Relaxed crystal structures

Mn7GaN2 (P4/mmm), relaxed in r2SCAN:
{"group": "P4/mmm", "cell": {"a": 4.004, "c": 7.798}, "sites": [["Mn", "1a", 0, 0, 0], ["Mn", "1b", 0, 0, 0.5], ["Mn", "1c", 0.5, 0.5, 0], ["Mn", "4i", 0, 0.5, 0.2555], ["Ga", "1d", 0.5, 0.5, 0.5], ["N", "2g", 0, 0, 0.2522]]}
